Relaxed crystal structures

Li2CdSnTe4 (I-4), relaxed in HSE06+D3:
{"group": "I-4", "cell": {"a": 6.296, "c": 12.407}, "sites": [["Li", "2a", 0, 0, 0], ["Li", "2c", 0, 0.5, 0.25], ["Cd", "2b", 0, 0, 0.5], ["Sn", "2d", 0, 0.5, 0.75], ["Te", "8g", 0.2427, 0.237, 0.8748]]}

Ag2CdSnTe4 (I-4), no spin, relaxed in HSE06+D3:
{"group": "I-4", "cell": {"a": 6.398, "c": 12.585}, "sites": [["Ag", "2a", 0, 0, 0], ["Ag", "2c", 0, 0.5, 0.25], ["Cd", "2b", 0, 0, 0.5], ["Sn", "2d", 0, 0.5, 0.75], ["Te", "8g", 0.2454, 0.2481, 0.8744]]}
